Relaxed point defects in CuGa2PO6 (C2/c)

Each is one defect in a periodic cell, named by the atoms that it adds and removes. Nearby atoms may have rearranged, and its site needn't be the most stable one. Unless it was free, the lattice is the bulk crystal's, which may come from another functional.

Ga in place of one P atom (Cu6Ga13O36P5, charge -2), loosely relaxed in r2SCAN:
60
Lattice="1.6111 -8.5847 5.3043 1.6111 8.5847 5.3043 -10.7181 0 5.4142" pbc="T T T"
Cu -0.628 -0.042 1.33
Ga -0.471 2.739 2.924
O -1.858 -1.767 4.004
Cu -1.783 0.061 3.977
O -1.75 1.905 4.005
Ga -3.122 2.583 4.968
Ga 0.834 -5.845 5.053
O -2.358 -4.4 5.138
O 0.731 -4.08 5.125
O -2.829 4.359 5.354
Ga -1.843 -2.652 5.648
O -3.427 -1.956 6.41
O -8.557 -2.515 6.543
Cu -3.301 -0.123 6.512
O 0.979 -6.794 6.642
Ga 0.98 -3.048 6.64
O -3.289 1.717 6.582
P -3.053 5.261 6.578
O 0.982 6.683 6.629
P -7.308 -3.327 6.822
O -0.587 -2.128 6.77
O -1.81 6.081 6.862
O -6.204 -2.316 7.104
Ga -4.49 -2.586 7.715
O -3.442 4.398 7.803
Ga -0.209 5.895 7.753
O -7.523 -4.23 8.047
O 0.062 4.097 8.048
O -4.3 -4.392 8.076
O 1.244 -4.08 8.152
Ga -3.159 2.615 8.175
O -7.998 4.181 8.233
Ga -7.235 -6.009 8.426
O -1.526 2.352 8.927
O -9.516 2.267 9.039
O -5.601 -6.165 9.282
P -4.371 -5.26 9.341
O -4.368 -1.743 9.344
Cu -4.365 0.085 9.35
P -0.334 3.251 9.288
O -8.598 -6.688 9.4
O -3.135 -6.156 9.397
O -4.362 1.928 9.358
P -8.403 3.247 9.388
O -8.489 6.809 9.377
O 0.776 2.271 9.643
O -7.206 2.35 9.742
Ga -5.585 2.614 10.522
O -4.447 -4.395 10.607
O -8.792 4.09 10.632
O -5.308 4.396 10.901
Ga -8.534 5.889 10.934
Ga -4.259 -2.59 10.972
O -2.55 -2.318 11.597
O -8.173 -2.123 11.924
O -5.476 1.712 12.113
Cu -5.457 -0.127 12.177
O -5.33 -1.959 12.269
Ga -6.912 -2.657 13.034
Cu -6.957 0.052 14.718

P in place of one O atom (Cu6Ga12O35P7, charge +1), loosely relaxed in r2SCAN:
60
Lattice="1.6111 -8.5847 5.3043 1.6111 8.5847 5.3043 -10.7181 0 5.4142" pbc="T T T"
Cu -0.867 -0.052 0.672
Ga -0.7 2.72 3.127
O -1.765 -1.579 3.933
Cu -1.812 0.256 4.064
O -1.644 2.004 4.597
O -2.162 -4.335 5.062
Ga 0.876 -6.258 5.154
Ga -3.213 2.734 5.243
Ga -1.831 -2.583 5.508
O -2.895 4.504 5.594
O 1.215 -4.533 5.748
O -0.229 -2.536 6.389
O 0.89 6.701 6.381
O -3.171 -1.835 6.516
O -8.565 -2.501 6.609
Cu -3.267 -0.007 6.683
P 0.959 -3.414 6.775
P -7.293 -3.328 6.807
O -3.457 1.805 6.805
P -3.19 5.38 6.829
O -6.122 -2.359 6.975
P -0.408 -7.289 7.134
O -2.029 6.347 7.055
Ga -4.425 -2.578 7.644
Ga -0.303 6.098 7.624
O 0.055 4.324 7.923
O -4.1 -4.358 7.952
O -7.448 -4.189 8.076
O -8.028 4.18 8.06
O -3.407 4.495 8.072
O 0.719 -4.047 8.166
Ga -7.169 -5.973 8.41
Ga -3.13 2.704 8.386
O -9.625 2.381 8.821
O -1.37 2.445 8.839
O -5.437 -6.22 8.988
P -0.208 3.396 9.125
P -4.279 -5.248 9.195
P -8.436 3.256 9.225
O -4.253 -1.713 9.261
O 1.03 2.535 9.344
O -8.391 6.793 9.309
O -3.002 -6.078 9.388
Cu -4.289 0.106 9.391
O -7.266 2.325 9.547
O -8.33 -6.744 9.611
O -4.274 1.936 9.585
O -4.543 -4.394 10.451
Ga -5.719 2.602 10.499
O -8.81 4.103 10.464
Ga -4.324 -2.615 10.866
O -5.442 4.379 10.869
Ga -8.465 5.854 10.904
O -5.706 -1.906 11.828
O -2.825 -2.357 11.888
Cu -5.718 -0.081 11.969
O -5.82 1.73 12.117
O -8.543 -2.495 12.244
Ga -6.882 -2.67 12.989
Cu -6.768 0.02 14.72

P in place of one O atom (Cu6Ga12O35P7, charge -1), loosely relaxed in r2SCAN:
60
Lattice="1.6111 -8.5847 5.3043 1.6111 8.5847 5.3043 -10.7181 0 5.4142" pbc="T T T"
Cu -0.985 -0.202 1.089
Ga -0.638 2.558 2.997
O -1.731 -1.663 3.974
O -4.646 2.491 4.19
Cu -1.72 0.176 4.263
O -1.57 2.024 4.549
O -2.106 -4.378 4.951
Ga 0.808 -5.936 5.054
Ga -3.119 2.686 5.222
O 1.303 -4.167 5.546
Ga -1.827 -2.651 5.523
O -2.987 4.489 5.642
O 0.874 6.536 6.432
O -3.209 -1.924 6.497
O -0.353 -2.58 6.61
O -8.522 -2.528 6.597
Cu -3.226 -0.072 6.612
P -0.349 -6.947 6.708
P -7.252 -3.337 6.832
P 0.98 -3.323 6.785
O -3.39 1.754 6.791
O -4.595 6.06 6.767
O 2.072 -2.248 6.943
P -3.269 5.308 6.912
O -6.107 -2.349 7.068
O -2.19 6.374 7.108
Ga -0.432 6.149 7.631
Ga -4.393 -2.6 7.702
O -0.381 4.313 7.727
O -4.073 -4.389 7.995
O -8.163 4.246 8.005
O -7.424 -4.217 8.078
O 0.956 -4.139 8.089
O -3.364 4.382 8.142
Ga -7.201 -6.021 8.405
Ga -3.023 2.577 8.388
O -5.442 -6.27 8.944
O -9.539 2.322 8.875
O -1.267 2.296 8.869
O 1.204 2.855 8.925
P -0.21 3.415 8.959
P -4.302 -5.29 9.225
P -8.402 3.28 9.182
O -4.181 -1.773 9.333
O -7.125 2.451 9.392
O -8.35 6.83 9.366
Cu -4.232 0.055 9.479
O -8.398 -6.655 9.61
O -4.19 1.895 9.619
O -4.678 -4.431 10.449
Ga -5.642 2.625 10.467
O -8.706 4.082 10.464
Ga -4.404 -2.672 10.922
O -5.318 4.389 10.899
Ga -8.46 5.847 10.92
O -5.801 -1.899 11.803
Cu -5.77 -0.066 11.929
O -5.847 1.754 12.071
Ga -6.971 -2.562 13.039
Cu -6.831 0.08 14.823

P in place of one Cu atom (Cu5Ga12O36P7, charge +2), loosely relaxed in r2SCAN:
60
Lattice="1.6111 -8.5847 5.3043 1.6111 8.5847 5.3043 -10.7181 0 5.4142" pbc="T T T"
P 0.201 -0.075 1.235
O -0.724 1.282 1.282
Ga -0.573 2.436 3.005
O -1.726 -1.705 4.07
O -1.788 1.899 4.202
Cu -1.811 0.086 4.276
Ga 0.913 -6.047 4.958
O -2.138 -4.412 5.048
Ga -3.184 2.73 5.08
O 1.249 -4.358 5.506
O -2.808 4.488 5.472
Ga -1.916 -2.68 5.637
O -0.305 -2.611 6.517
O 0.967 7.104 6.526
O -3.283 -1.881 6.55
Cu -3.276 -0.02 6.59
P 0.921 -3.475 6.732
O -3.394 1.818 6.656
P -3.1 5.392 6.679
O -8.756 -2.557 6.792
P -7.42 -3.332 6.924
O -1.906 6.35 6.869
O 2.102 -2.556 7.008
O -6.308 -2.308 7.094
Ga -4.572 -2.503 7.704
Ga -0.337 6.161 7.735
O 0.663 -4.425 7.917
O 0.19 4.405 7.929
O -3.301 4.541 7.947
O -4.36 -4.31 7.986
O -8.093 4.133 8.119
O -7.539 -4.238 8.162
Ga -3.114 2.724 8.236
Ga -7.115 -6.005 8.425
O -1.337 2.51 8.661
O -9.547 2.221 8.86
P -0.187 3.408 9.063
O -5.471 -6.215 9.177
P -4.327 -5.196 9.245
O -3.015 -5.975 9.275
O -4.375 -1.639 9.314
O 1.009 2.464 9.296
P -8.451 3.208 9.287
Cu -4.316 0.186 9.383
O -8.439 6.737 9.397
O -4.254 2.032 9.486
O -8.351 -6.796 9.575
O -7.259 2.372 9.691
O -4.492 -4.347 10.52
Ga -5.632 2.641 10.515
O -8.987 4.064 10.478
Ga -4.31 -2.558 10.903
O -5.596 4.43 10.949
Ga -8.503 5.762 10.93
O -2.703 -2.306 11.746
O -5.663 -1.915 11.976
Cu -5.657 -0.086 12.062
O -5.666 1.729 12.117
Ga -6.9 -2.707 13.037
Cu -6.722 -0.04 14.879

P in place of one Cu atom (Cu5Ga12O36P7, charge +1, atomic moments summing to 0.7 μB), loosely relaxed in r2SCAN:
60
Lattice="1.6111 -8.5847 5.3043 1.6111 8.5847 5.3043 -10.7181 0 5.4142" pbc="T T T"
P 0.206 -0.089 1.392
Ga -0.577 2.411 2.977
O -1.714 -1.716 4.06
O -1.746 1.903 4.248
Cu -1.784 0.083 4.261
Ga 0.921 -6.065 5.007
O -2.179 -4.424 5.042
Ga -3.167 2.726 5.073
O 1.207 -4.333 5.507
O -2.804 4.484 5.496
Ga -1.923 -2.685 5.616
O -3.302 -1.879 6.51
O 0.938 6.999 6.504
O 0.872 -7.209 6.612
O -0.342 -2.61 6.551
Cu -3.309 -0.018 6.574
O -3.432 1.823 6.652
P -3.112 5.381 6.708
P 0.895 -3.474 6.75
O -8.748 -2.585 6.758
P -7.409 -3.333 6.911
O -1.928 6.334 6.934
O 2.071 -2.546 7.033
O -6.309 -2.29 7.092
Ga -4.569 -2.495 7.682
Ga -0.297 6.147 7.714
O 0.648 -4.429 7.934
O -4.324 -4.302 7.947
O 0.194 4.379 7.937
O -3.343 4.521 7.965
O -7.512 -4.242 8.144
O -8.111 4.151 8.094
Ga -3.117 2.708 8.234
Ga -7.126 -6.019 8.421
O -1.336 2.484 8.648
O -9.545 2.23 8.867
O -5.444 -6.215 9.116
P -0.185 3.387 9.07
O -2.987 -5.959 9.244
P -4.309 -5.193 9.199
O -4.332 -1.647 9.291
O 1.007 2.454 9.334
P -8.461 3.234 9.276
Cu -4.302 0.182 9.384
O -8.38 6.747 9.375
O -4.243 2.028 9.502
O -8.33 -6.753 9.599
O -7.248 2.409 9.671
O -4.478 -4.356 10.481
Ga -5.631 2.649 10.515
O -8.986 4.091 10.469
Ga -4.317 -2.566 10.881
O -5.529 4.44 10.937
Ga -8.552 5.812 10.924
O -2.723 -2.325 11.76
O -5.706 -1.93 11.899
Cu -5.667 -0.093 11.987
O -5.673 1.727 12.106
Ga -6.911 -2.673 13.038
Cu -6.685 -0.027 15.082

P in place of one Ga atom (Cu6Ga11O36P7, charge +2), loosely relaxed in r2SCAN:
60
Lattice="1.6111 -8.5847 5.3043 1.6111 8.5847 5.3043 -10.7181 0 5.4142" pbc="T T T"
Cu -0.642 0.003 1.409
P -0.563 2.633 2.915
O 0.836 2.444 3.554
O -1.607 2.082 3.892
Cu -1.651 0.143 4.047
O -1.618 -1.692 4.072
Ga 1.006 -5.891 4.969
Ga -3.1 2.8 5.072
O -2.121 -4.379 5.26
O -2.682 4.524 5.468
O 1.289 -4.165 5.551
Ga -1.878 -2.604 5.647
O -3.252 -1.848 6.545
Cu -3.144 -0.016 6.544
O -3.006 1.807 6.585
O 0.859 6.756 6.561
O -0.334 -2.589 6.712
P -3.122 5.338 6.722
P -7.353 -3.411 6.772
P 0.963 -3.332 6.779
O -8.642 -2.58 6.772
O -6.16 -2.461 6.816
O 1 -6.665 6.854
O -1.985 6.262 7.131
O 2.095 -2.461 7.214
Ga -4.524 -2.597 7.627
Ga -0.291 6.013 7.774
O -4.116 -4.372 7.926
O -3.467 4.376 7.866
O 0.768 -4.448 7.993
O -7.354 -4.302 8.031
O -8.256 4.142 8.106
O 0.068 4.23 8.105
Ga -7.046 -6.085 8.336
Ga -3.106 2.619 8.261
O -5.352 -6.29 9.005
O -1.449 2.441 9.058
P -4.214 -5.28 9.16
O -4.436 -1.749 9.248
O -2.898 -6.083 9.275
Cu -4.457 0.08 9.262
O -4.482 1.926 9.259
P -0.252 3.341 9.321
P -8.564 3.343 9.36
O -8.293 6.816 9.433
O -8.314 -6.676 9.57
O 0.966 2.426 9.593
O -7.516 2.325 9.694
O -4.422 -4.459 10.448
Ga -5.768 2.537 10.408
O -9.02 4.209 10.516
Ga -4.313 -2.655 10.835
O -5.691 4.334 10.779
Ga -8.522 5.949 11.033
O -2.712 -2.377 11.693
O -5.69 -2.006 11.865
Cu -5.665 -0.16 11.927
O -5.694 1.663 12.024
Ga -6.829 -2.605 13.12
Cu -6.739 0.062 14.827

P in place of one Ga atom (Cu6Ga11O36P7, charge +1, atomic moments summing to 0.9 μB), relaxed in r2SCAN:
60
Lattice="1.6111 -8.5847 5.3043 1.6111 8.5847 5.3043 -10.7181 0 5.4142" pbc="T T T"
Cu -0.714 0.227 0.811
O -0.131 1.469 2.237
P -0.431 2.47 3.272
O -1.67 -1.703 4.108
O -1.634 2.053 4.161
Cu -1.745 0.123 4.291
O 0.782 2.592 4.253
Ga 0.771 -6.447 4.811
O -2.11 -4.442 5.089
Ga -3.122 2.854 5.084
O -2.747 4.601 5.466
O 1.12 -4.718 5.576
Ga -1.807 -2.722 5.638
P -7.224 -3.278 6.635
O -8.433 -2.342 6.583
Cu -3.103 -0.004 6.578
O -3.191 1.837 6.58
O 0.905 6.922 6.603
P 0.961 -3.763 6.719
O -0.304 -2.94 6.713
O -5.985 -2.386 6.681
O -3.053 -1.856 6.653
P -3.153 5.457 6.703
O -2.027 6.424 7.053
Ga -4.433 -2.537 7.638
Ga -0.327 6.172 7.724
O -7.291 -4.162 7.892
O -0.267 4.343 7.873
O -3.488 4.512 7.873
O -4.137 -4.323 7.963
O 0.854 -4.664 8.089
Ga -3.192 2.721 8.202
Ga -7.041 -5.958 8.252
O -8.347 4.072 8.368
O -1.54 2.443 8.927
O 0.93 2.534 9.044
O -5.401 -6.193 9.064
P -0.333 3.374 9.068
O -8.419 -6.682 9.17
P -4.235 -5.222 9.201
Cu -4.497 0.129 9.23
O -4.543 1.972 9.168
O -2.932 -6.034 9.3
O -4.509 -1.699 9.269
O -8.503 6.815 9.377
P -8.537 3.372 9.706
O -7.488 2.309 9.921
Ga -5.702 2.603 10.415
O -4.41 -4.394 10.491
O -5.566 4.423 10.673
Ga -4.37 -2.589 10.866
O -8.706 4.304 10.883
Ga -8.465 6.131 11.093
O -2.759 -2.268 11.679
O -5.707 -2.001 11.985
Cu -5.598 -0.139 11.997
O -5.413 1.691 11.968
O -8.576 -2.842 12.329
Ga -6.914 -2.737 13.126
Cu -6.882 0.069 14.589
